Relaxed crystal structures

Au2InGa2 (P63/mmc), relaxed in r2SCAN+rVV10:
{"group": "P6_3/mmc", "cell": {"a": 4.197, "c": 13}, "sites": [["Au", "4f", "1/3", "2/3", 0.1383], ["In", "2b", 0, 0, 0.25], ["Ga", "4f", "1/3", "2/3", 0.5623]]}

Au2InGa2 (P-3m1), relaxed in r2SCAN+rVV10:
{"group": "P-3m1", "cell": {"a": 4.326, "c": 6.226}, "sites": [["In", "1a", 0, 0, 0], ["Au", "2d", "1/3", "2/3", 0.2326], ["Ga", "2d", "1/3", "2/3", 0.6575]]}

Au2Ga3 (P-3m1), relaxed in r2SCAN+rVV10:
{"group": "P-3m1", "cell": {"a": 4.23, "c": 6.008}, "sites": [["Ga", "1a", 0, 0, 0], ["Au", "2d", "1/3", "2/3", 0.2065], ["Ga", "2d", "1/3", "2/3", 0.6491]]}

Pt2ZnGa2 (P-3m1), relaxed in r2SCAN+rVV10:
{"group": "P-3m1", "cell": {"a": 4.213, "c": 5.196}, "sites": [["Pt", "2d", "1/3", "2/3", 0.1715], ["Zn", "1a", 0, 0, 0], ["Ga", "2d", "1/3", "2/3", 0.6504]]}

YNi2Ga2 (P4/nmm), relaxed in r2SCAN+rVV10:
{"group": "P4/nmm", "origin": 2, "cell": {"a": 4.027, "c": 9.759}, "sites": [["Y", "2c", 0.25, 0.25, 0.2491], ["Ni", "2a", 0.75, 0.25, 0], ["Ni", "2c", 0.25, 0.25, 0.6334], ["Ga", "2b", 0.75, 0.25, 0.5], ["Ga", "2c", 0.25, 0.25, 0.8723]]}

YNi2Ga2 (I4/mmm), relaxed in r2SCAN+rVV10:
{"group": "I4/mmm", "cell": {"a": 4.001, "c": 9.97}, "sites": [["Y", "2a", 0, 0, 0], ["Ni", "4d", 0, 0.5, 0.25], ["Ga", "4e", 0, 0, 0.373]]}

LiAu2Ga2 (Pmmn), relaxed in r2SCAN+rVV10:
{"group": "Pmmn", "origin": 2, "cell": {"a": 4.282, "b": 4.345, "c": 9.186}, "sites": [["Li", "2a", 0.25, 0.25, 0.181], ["Au", "2b", 0.25, 0.75, 0.3418], ["Au", "2b", 0.25, 0.75, 0.9919], ["Ga", "2a", 0.25, 0.25, 0.4977], ["Ga", "2a", 0.25, 0.25, 0.8242]]}

LiAu2Ga2 (P-3m1), relaxed in r2SCAN+rVV10:
{"group": "P-3m1", "cell": {"a": 4.403, "c": 5.113}, "sites": [["Li", "1a", 0, 0, 0], ["Au", "2d", "1/3", "2/3", 0.1651], ["Ga", "2d", "1/3", "2/3", 0.6566]]}

MgAu2Ga2 (P-3m1), relaxed in r2SCAN+rVV10:
{"group": "P-3m1", "cell": {"a": 4.553, "c": 5.111}, "sites": [["Mg", "1a", 0, 0, 0], ["Au", "2d", "1/3", "2/3", 0.1694], ["Ga", "2d", "1/3", "2/3", 0.6577]]}

MgAu2Ga2 (Pmmn), relaxed in r2SCAN+rVV10:
{"group": "Pmmn", "origin": 2, "cell": {"a": 4.417, "b": 4.472, "c": 9.177}, "sites": [["Mg", "2a", 0.25, 0.25, 0.1837], ["Au", "2b", 0.25, 0.75, 0.3476], ["Au", "2b", 0.25, 0.75, 0.9839], ["Ga", "2a", 0.25, 0.25, 0.5027], ["Ga", "2a", 0.25, 0.25, 0.8188]]}
